Relaxed surfaces of CaMg3In2 (C2/m)

Miller indices refer to the conventional cell with roughly a = 17.4 Å, b = 4.8 Å, c = 7.8 Å, beta = 109.8°. A slab's termination, or an adsorbate's site, needn't be the most stable one. Unless it was free, the lattice is the bulk crystal's, which may come from another functional.

A (001) slab (4 Ca, 8 In and 12 Mg atoms), relaxed in r2SCAN+rVV10:
24
Lattice="4.7402 0 0 2.3701 8.6878 0 0 0 29.5408" pbc="T T F"
Mg 4.737 7.792 7.821
Mg 4.738 0.777 8.859
In 2.368 6.525 8.957
In 2.367 2.007 9.691
Ca 4.737 4.347 9.76
Mg 4.739 7.879 10.737
Mg 2.371 6.352 11.904
In 2.373 3.483 12.183
Ca 4.741 1.174 12.341
Mg 4.741 4.67 13.331
In 4.739 7.67 13.736
Mg 2.37 1.973 14.649
Mg 2.371 5.967 14.892
In 4.741 0.269 15.805
Mg 4.74 3.27 16.21
Ca 4.739 6.766 17.2
In 2.367 4.457 17.357
Mg 2.369 1.587 17.637
Mg 4.741 0.06 18.804
Ca 4.743 3.593 19.78
In 2.373 5.933 19.85
In 2.372 1.415 20.583
Mg 4.742 7.163 20.681
Mg 4.743 0.148 21.719

A (40-1) slab (6 Ca, 12 In and 18 Mg atoms), relaxed in r2SCAN+rVV10 with the first 15 atoms held:
36
Lattice="4.7402 0 0 2.3701 14.8807 0 0 0 27.8947" pbc="T T F"
Ca 2.37 6.825 11.739
In 2.37 3.172 11.777
In 4.74 9.444 11.926
Mg 2.37 0.22 12.401
Mg 4.74 4.717 12.913
Mg 4.74 12.145 13.003
Mg 4.74 1.762 13.515
In 4.74 7.419 13.99
In 2.37 13.691 14.14
Ca 2.37 10.037 14.177
Mg 2.37 3.651 14.686
Mg 2.37 6.762 15.459
Ca 2.37 0.376 15.969
In 4.74 11.603 16.006
In 4.74 2.994 16.155
Ca 2.371 13.237 7.719
In 2.369 10.034 7.8
Mg 2.369 7.001 8.227
Mg 2.368 4.107 9.026
Mg 4.739 8.569 9.137
Mg 4.74 11.576 9.416
In 4.741 14.488 9.478
In 4.738 5.589 9.569
Ca 4.74 1.84 10.02
Mg 2.37 10.29 10.744
Mg 2.371 13.421 11.1
Mg 4.741 8.668 16.753
Mg 2.37 13.108 17.039
Mg 4.74 5.706 17.058
Mg 2.371 10.176 17.913
Ca 2.371 3.55 18.314
In 4.74 1.082 18.403
In 2.37 7.171 18.356
Mg 4.741 11.894 18.931
Mg 2.37 0.048 19.611
In 2.372 13.203 20.057

A (010) slab (10 Ca, 20 In and 30 Mg atoms), relaxed in r2SCAN+rVV10:
60
Lattice="7.7125 0 0 1.75 16.3205 0 0 0 24.5004" pbc="T T F"
Mg 4.834 1.32 7.331
Mg 1.439 6.181 7.342
In 6.223 7.837 7.338
In 3.24 8.484 7.338
Mg 8.023 10.139 7.342
Mg 4.628 15 7.331
Mg 6.274 4.933 7.371
Mg 3.189 11.387 7.371
Ca 0.817 1.965 7.613
Ca 8.646 14.355 7.613
In 3.503 3.872 7.747
In 5.959 12.449 7.747
In 6.305 0.404 9.753
Mg 5.898 3.267 9.829
Ca 3.991 6.358 9.849
Mg 7.489 6.968 9.837
Mg 1.974 9.353 9.837
Ca 5.472 9.962 9.849
Mg 3.564 13.054 9.829
In 3.158 15.917 9.753
In 1.087 4.308 9.907
In 8.376 12.012 9.907
Mg 3.195 1.851 9.96
Mg 6.268 14.47 9.96
Mg 5.053 1.136 12.25
Ca 0.682 1.878 12.25
In 3.69 3.874 12.25
Mg 6.541 4.943 12.25
Mg 1.603 6.178 12.25
In 6.148 7.799 12.25
In 3.314 8.521 12.25
Mg 7.86 10.143 12.25
Mg 2.921 11.377 12.25
In 5.772 12.447 12.25
Ca 8.78 14.443 12.25
Mg 4.41 15.184 12.25
Mg 3.195 1.851 14.54
Mg 6.268 14.47 14.54
In 1.087 4.308 14.593
In 8.376 12.012 14.593
In 6.305 0.404 14.748
Mg 5.898 3.267 14.672
Ca 3.991 6.358 14.652
Mg 7.489 6.968 14.663
Mg 1.974 9.353 14.663
Ca 5.472 9.962 14.652
Mg 3.564 13.054 14.672
In 3.158 15.917 14.748
In 3.503 3.872 16.754
In 5.959 12.449 16.754
Ca 0.817 1.965 16.887
Ca 8.646 14.355 16.887
Mg 6.274 4.933 17.13
Mg 3.189 11.387 17.13
Mg 4.834 1.32 17.169
Mg 1.439 6.181 17.158
In 6.223 7.837 17.162
In 3.24 8.484 17.162
Mg 8.023 10.139 17.158
Mg 4.628 15 17.169

A (60-1) slab (8 Ca, 16 In and 24 Mg atoms), relaxed in r2SCAN+rVV10 with the first 24 atoms held:
48
Lattice="4.7402 0 0 2.3701 21.7454 0 0 0 25.1722" pbc="T T F"
Mg 2.37 13.799 10.443
In 2.37 16.816 10.404
Mg 4.74 2.123 10.457
In 2.37 5.955 10.507
Mg 2.37 10.783 10.459
Ca 2.37 20.407 11.078
Ca 4.74 8.487 11.2
In 2.37 1.194 11.77
Mg 4.74 5.025 11.821
Mg 4.74 15.095 11.835
Mg 4.74 18.111 11.819
In 4.74 12.078 11.874
Mg 2.37 6.65 13.337
In 2.37 9.667 13.298
Mg 2.37 3.634 13.353
Mg 2.37 16.72 13.351
In 4.74 20.552 13.402
Ca 2.37 13.258 13.972
Ca 4.74 1.338 14.094
Mg 4.74 7.947 14.729
Mg 4.74 10.962 14.714
In 4.74 15.79 14.665
Mg 2.37 19.622 14.715
In 4.74 4.929 14.768
In 4.74 2.421 7.525
In 2.37 11.354 7.455
Mg 2.37 21.199 7.545
Mg 4.74 9.547 7.685
Mg 2.37 18.25 7.863
Ca 4.74 5.895 8.25
Ca 4.74 15.915 8.502
In 2.37 8.281 8.675
In 4.74 19.541 8.7
Mg 2.37 0.704 8.841
Mg 2.37 3.566 9.047
Mg 4.74 12.359 8.962
Mg 4.74 18.18 16.125
Mg 2.37 9.387 16.211
Mg 4.74 21.042 16.331
In 2.37 2.204 16.472
In 4.74 13.464 16.497
Ca 2.37 5.83 16.67
Ca 2.37 15.85 16.922
Mg 4.74 3.496 17.309
Mg 2.37 12.199 17.487
Mg 4.74 0.546 17.627
In 2.37 19.324 17.647
In 4.74 10.391 17.717

A (100) slab (8 Ca, 16 In and 24 Mg atoms), relaxed in r2SCAN+rVV10 with the first 22 atoms held:
48
Lattice="4.7402 0 0 0 15.425 0 0 0 31.3405" pbc="T T F"
Mg 0 2.901 12.776
Mg 0 10.613 12.776
In 2.37 0.769 13.457
In 2.37 8.482 13.457
In 0 5.712 13.873
In 0 13.425 13.873
Mg 2.37 3.58 14.553
Mg 2.37 11.293 14.553
Mg 2.37 6.381 15.67
Mg 2.37 14.094 15.67
Ca 0 1.075 15.845
Ca 0 8.788 15.845
Mg 0 4.517 16.568
Mg 0 12.23 16.568
In 2.37 3.162 17.437
In 2.37 10.875 17.437
In 2.37 0.337 18.053
In 2.37 8.05 18.053
Mg 0 6.695 18.921
Mg 0 14.408 18.921
Ca 0 2.425 19.645
Ca 0 10.137 19.645
Ca 2.37 4.336 7.973
Ca 2.37 11.711 8.025
Mg 0 1.29 8.47
Mg 2.37 7.95 8.794
Mg 2.37 15.017 8.765
In 0 6.377 8.934
In 0 13.555 9.217
In 0 10.14 9.396
In 0 3.687 10.012
Mg 2.37 2.053 10.684
Mg 2.37 9.891 11.029
Ca 2.37 5.486 11.546
Mg 0 0.093 11.558
Mg 0 7.842 11.578
Ca 2.37 13.205 11.625
Mg 2.37 12.624 19.577
Mg 2.37 4.878 20.526
Mg 2.37 7.959 21.022
Mg 2.37 15.172 20.992
In 0 13.002 21.675
In 0 6.404 21.884
In 2.37 10.919 22.013
In 2.37 2.327 22.202
Mg 0 0.623 22.687
Mg 0 9.292 22.86
Mg 0 3.789 22.955

A (100) slab (12 Ca, 24 In and 36 Mg atoms), relaxed in r2SCAN+rVV10 with the first 22 atoms held:
72
Lattice="4.7402 0 0 0 15.425 0 0 0 39.5007" pbc="T T F"
Ca 0 1.075 15.845
Ca 0 8.788 15.845
Mg 0 4.517 16.568
Mg 0 12.23 16.568
In 2.37 3.162 17.437
In 2.37 10.875 17.437
In 2.37 0.337 18.053
In 2.37 8.05 18.053
Mg 0 6.695 18.921
Mg 0 14.408 18.921
Ca 0 2.425 19.645
Ca 0 10.137 19.645
Mg 2.37 4.831 19.819
Mg 2.37 12.543 19.819
Mg 2.37 7.632 20.936
Mg 2.37 15.345 20.936
In 0 5.5 21.617
In 0 13.213 21.617
In 2.37 2.731 22.033
In 2.37 10.443 22.033
Mg 0 0.599 22.714
Mg 0 8.312 22.714
Ca 2.37 4.39 7.973
Ca 2.37 11.683 8.082
Mg 0 1.294 8.453
Mg 2.37 7.981 8.825
Mg 2.37 15.009 8.753
In 0 6.411 8.964
In 0 13.56 9.213
In 0 10.109 9.454
In 0 3.697 9.991
Mg 2.37 2.069 10.632
Mg 2.37 9.852 11.131
Mg 0 0.109 11.532
Ca 2.37 5.476 11.547
Mg 0 7.843 11.643
Ca 2.37 13.222 11.632
Mg 0 10.703 12.729
Mg 0 2.904 12.782
In 2.37 0.84 13.382
In 2.37 8.359 13.556
In 0 5.737 13.879
In 0 13.465 13.873
Mg 2.37 11.267 14.523
Mg 2.37 3.572 14.562
Mg 2.37 14.111 15.621
Mg 2.37 6.332 15.76
Mg 0 3.367 23.72
Ca 2.37 5.668 23.96
Mg 0 11.119 23.999
Ca 2.37 13.573 23.972
Mg 2.37 1.676 24.693
Mg 2.37 9.106 24.775
In 0 7.475 25.393
In 0 0.933 26.126
In 0 4.697 26.298
In 0 13.129 26.256
Mg 2.37 11.541 26.796
Mg 0 9.616 27.242
Mg 2.37 3.235 27.409
Ca 2.37 6.922 27.562
Ca 2.37 14.908 27.893
Mg 0 12.015 29.058
Mg 0 1.814 29.25
Mg 0 4.89 29.265
In 2.37 9.92 29.473
In 0 7.95 29.784
In 2.37 3.428 30.428
In 0 14.546 30.477
Mg 2.37 12.876 30.82
Mg 2.37 6.44 30.87
Mg 2.37 0.645 31.236
